Relaxed structures: bilayer NaW2O2Br6

The layers stand free in vacuum.

One layer alone (6 Br, 1 Na, 2 O and 2 W atoms), relaxed in r2SCAN+rVV10:
11
Lattice="3.7691 0 0 0 10.3376 0 0 0 25.92" pbc="T T F"
Br 0 5.169 14.141
Br 0 1.823 14.523
Br 0 8.515 14.523
Na 1.885 0 16.24
W 0 3.733 16.228
O 1.885 3.738 16.228
W 0 6.605 16.228
O 1.885 6.599 16.228
Br 0 1.823 17.936
Br 0 8.514 17.936
Br 0 5.169 18.315
